Relaxed structures from a DFT study of gaseous Co(acac); name: (acetylacetonato)cobalt

They can include metastable forms and fragments. An ion may have rearranged or come apart. Learned potentials proposed many of the starting structures.

The neutral form of Co(acac) (5 C, 1 Co, 7 H and 2 O atoms, triplet), relaxed in ωB97X-D3(BJ):
15
pbc="F F F"
Co 2.612 -0.01 -0.919
C -0.714 2.394 -0.516
C 0.246 1.223 -0.487
O 1.4 1.469 -0.974
C -0.203 -0.002 0.063
C 0.485 -1.228 0.222
C -0.248 -2.388 0.86
O 1.689 -1.482 -0.12
H -0.836 2.731 -1.557
H -0.273 3.231 0.047
H -1.697 2.15 -0.094
H -1.232 0.002 0.425
H -0.258 -3.235 0.156
H 0.307 -2.715 1.753
H -1.279 -2.138 1.142

The cation of Co(acac) (5 C, 1 Co, 7 H and 2 O atoms, charge +1, quartet), relaxed in ωB97X-D3(BJ):
15
pbc="F F F"
Co 2.588 -0.015 -0.912
C -0.685 2.414 -0.528
C 0.193 1.204 -0.455
O 1.39 1.378 -0.936
C -0.278 0.001 0.096
C 0.424 -1.208 0.237
C -0.226 -2.408 0.85
O 1.656 -1.395 -0.137
H -0.766 2.733 -1.579
H -0.205 3.236 0.025
H -1.685 2.227 -0.119
H -1.307 0.006 0.456
H -0.203 -3.236 0.124
H 0.364 -2.726 1.724
H -1.261 -2.211 1.153

The anion of Co(acac) (5 C, 1 Co, 7 H and 2 O atoms, charge -1, quartet), relaxed in ωB97X-D3(BJ):
15
pbc="F F F"
Co 2.856 0.003 -1.013
C -0.711 2.403 -0.516
C 0.224 1.201 -0.463
O 1.379 1.4 -0.935
C -0.27 0.002 0.095
C 0.455 -1.212 0.226
C -0.258 -2.403 0.858
O 1.642 -1.413 -0.129
H -0.813 2.729 -1.563
H -0.253 3.235 0.043
H -1.708 2.191 -0.101
H -1.301 0.009 0.457
H -0.251 -3.243 0.145
H 0.304 -2.723 1.749
H -1.296 -2.179 1.145
